Relaxed surfaces of NiMgK2Si2O7 (P312)

Miller indices refer to the conventional cell with roughly a = 5.1 Å, c = 6.6 Å. A slab's termination, or an adsorbate's site, needn't be the most stable one. Unless it was free, the lattice is the bulk crystal's, which may come from another functional.

A (10-10) slab (6 K, 3 Mg, 3 Ni, 21 O and 6 Si atoms, net moment 6 μB), relaxed in r2SCAN+U with the first 13 atoms held:
39
Lattice="5.0653 0 0 0 6.5795 0 0 0 27.2577" pbc="T T F"
Mg 2.533 0 12.167
K 2.533 3.29 12.167
O 4.272 1.194 12.263
O 0.793 5.385 12.263
O 1.579 1.194 13.624
Si 0 1.593 13.629
O 0 3.29 13.629
Si 0 4.986 13.629
O 3.486 5.385 13.624
O 4.279 1.194 14.999
O 0.786 5.385 14.999
Ni 2.533 0 15.091
K 2.533 3.29 15.091
K 0 3.29 7.371
O 1.523 1.294 7.917
O 3.542 5.285 7.917
Mg 0 0 8.159
O 3.998 1.22 9.196
Si 2.418 1.628 9.224
Si 2.647 4.951 9.224
O 1.067 5.359 9.196
O 2.533 3.29 9.358
O 1.695 1.17 10.626
K 0 3.29 10.573
O 3.37 5.409 10.626
Ni 0 0 10.794
Mg 0 0 16.461
O 1.696 1.174 16.637
O 3.369 5.406 16.637
K 0 3.29 16.696
O 2.533 3.29 17.929
Si 2.423 1.621 18.034
Si 2.642 4.958 18.034
O 4.009 1.212 18.063
O 1.056 5.367 18.063
Ni 0 0 19.148
O 1.515 1.279 19.331
O 3.551 5.3 19.331
K 0 3.29 19.926

A (0001) slab (8 K, 4 Mg, 4 Ni, 28 O and 8 Si atoms, net moment 8 μB), relaxed in r2SCAN+U:
52
Lattice="5.0653 0 0 0 8.7733 0 0 0 28.719" pbc="T T F"
O 2.62 4.402 7.741
K 4.952 5.973 7.828
K 4.981 2.827 7.86
Si 2.555 4.397 9.354
O 0.789 1.368 9.835
O 0.784 7.386 9.845
O 3.348 3.055 9.938
O 0.966 4.39 9.863
O 3.346 5.733 9.949
O 3.501 8.768 9.872
Si 0.015 8.765 9.983
Mg 2.545 1.53 10.962
Ni 2.543 7.247 10.997
Ni 5.064 2.99 11.054
Mg 5.065 5.776 11.052
O 1.536 0.009 12.16
O 4.272 1.338 12.242
O 4.295 7.415 12.246
O 1.734 3.007 12.265
O 4.119 4.388 12.332
O 1.726 5.756 12.269
Si 2.52 4.383 12.627
Si 0.002 8.771 12.712
K 2.529 1.461 14.332
O 2.474 4.383 14.349
K 2.532 7.306 14.34
K 0.001 2.919 14.379
K 0.003 5.847 14.387
O 0.059 8.77 14.37
Si 2.53 4.384 16.007
Si 0.012 8.77 16.092
O 3.479 0.001 16.387
O 0.806 1.37 16.45
O 3.303 3.028 16.473
O 3.325 5.725 16.477
O 0.799 7.393 16.454
O 0.996 4.396 16.559
Mg 2.533 1.39 17.667
Ni 5.055 2.86 17.722
Ni 2.534 7.376 17.665
Mg 5.053 5.917 17.757
Si 2.518 4.378 18.736
O 4.252 1.346 18.77
O 4.097 4.381 18.847
O 4.249 7.442 18.781
O 1.566 0.003 18.856
O 1.748 2.999 18.874
O 1.744 5.754 18.884
Si 5.043 0.011 19.365
K 2.646 1.586 20.891
K 2.617 7.214 20.859
O 4.978 0.015 20.978

A (10-11) slab (6 K, 3 Mg, 3 Ni, 21 O and 6 Si atoms, net moment 6 μB), relaxed in r2SCAN+U with the first 13 atoms held:
39
Lattice="5.0653 0 0 2.5326 7.9077 0 0 0 27.4603" pbc="T T F"
O 3.318 1.287 12.381
K 5.065 6.589 12.512
O 4.112 4.037 12.562
Si 2.533 4.367 12.787
Ni 5.065 2.23 13.12
O 1.747 3.275 13.706
O 2.533 5.778 13.728
O 0.793 0.371 13.755
Mg 2.533 1.419 14.337
Si 2.533 7.19 14.669
K 5.065 4.967 14.945
O 6.019 7.524 14.887
O 4.272 2.359 15.08
K 7.331 7.563 6.942
O 4.635 7.157 7.672
O 6.732 6.202 8.994
Si 5.179 6.703 9.082
Ni 2.622 4.7 9.705
O 4.396 5.487 9.909
O 3.333 2.813 10.076
O 2.601 0.137 10.169
Mg 5.026 3.752 10.82
Si 2.57 1.641 10.946
K 2.58 7.576 11.029
O 1.005 2.066 11.174
O 1.715 4.783 11.449
O 3.354 6.776 16.002
O 1.531 1.586 16.274
Si 5.024 2.006 16.509
K 2.489 3.976 16.462
Ni 5.08 7.78 16.642
O 4.984 3.499 17.298
O 4.268 0.831 17.386
O 5.775 6.025 17.497
Mg 2.428 6.855 17.73
Si 4.97 4.859 18.368
O 3.448 5.409 18.495
O 5.563 4.405 19.762
K 2.854 3.97 20.497

A (20-21) slab (10 K, 5 Mg, 5 Ni, 35 O and 10 Si atoms, net moment 10 μB), relaxed in r2SCAN+U with the first 29 atoms held:
65
Lattice="5.0653 0 0 2.5326 13.8709 0 0 0 27.8033" pbc="T T F"
O 3.318 3.288 11.7
O 2.533 7.975 11.819
O 6.804 12.661 11.942
Ni 5.065 4.392 12.166
Si 2.533 9.585 12.355
K 2.533 0.809 12.512
O 1.747 5.554 12.456
O 6.019 9.965 12.477
K 5.065 7.513 13.206
O 4.112 12.231 13.233
O 0.793 2.766 13.267
Si 2.533 12.608 13.363
Mg 2.533 3.93 13.553
O 3.318 9.53 13.781
O 5.065 0.346 13.9
O 4.272 5.032 14.022
Ni 5.065 10.634 14.246
Si 5.065 1.956 14.436
O 6.812 11.796 14.536
O 3.486 2.336 14.558
K 2.533 7.051 14.593
O 1.579 4.602 15.313
O 5.859 9.008 15.348
K 5.065 13.755 15.287
Si 5.065 4.979 15.444
Mg 2.533 10.171 15.633
O 0.786 1.901 15.862
O 5.065 6.588 15.98
O 4.272 11.274 16.103
K 4.797 0.753 6.994
O 2.082 0.139 7.697
O 3.569 3.857 9.07
O 6.744 13.364 9.16
Si 5.184 13.865 9.157
Mg 5.062 5.039 9.62
O 1.495 6.449 9.891
O 2.593 1.488 9.962
K 4.889 8.435 10.054
Si 2.658 3.181 10.199
O 4.433 12.832 10.236
Ni 2.623 12.154 10.256
O 1.104 3.651 10.361
K 5.118 1.387 10.792
O 4.005 5.995 11.03
Si 2.42 6.384 11.211
O 3.312 10.437 11.174
Mg 5.039 11.562 11.657
Ni 2.535 2.986 16.168
O 4.301 4.129 16.643
Si 5.169 8.183 16.579
O 3.579 8.563 16.746
K 2.467 13.168 17.065
O 6.488 10.889 17.442
O 3.204 1.64 17.497
Mg 4.949 2.398 17.524
Si 4.93 11.356 17.601
K 2.71 6.15 17.756
O 6.097 8.12 17.899
O 4.974 13.036 17.877
Ni 2.528 9.485 18.19
Si 2.425 0.692 18.633
O 0.902 1.255 18.651
O 3.994 10.661 18.709
O 3.062 0.574 20.069
K 2.853 13.839 20.817
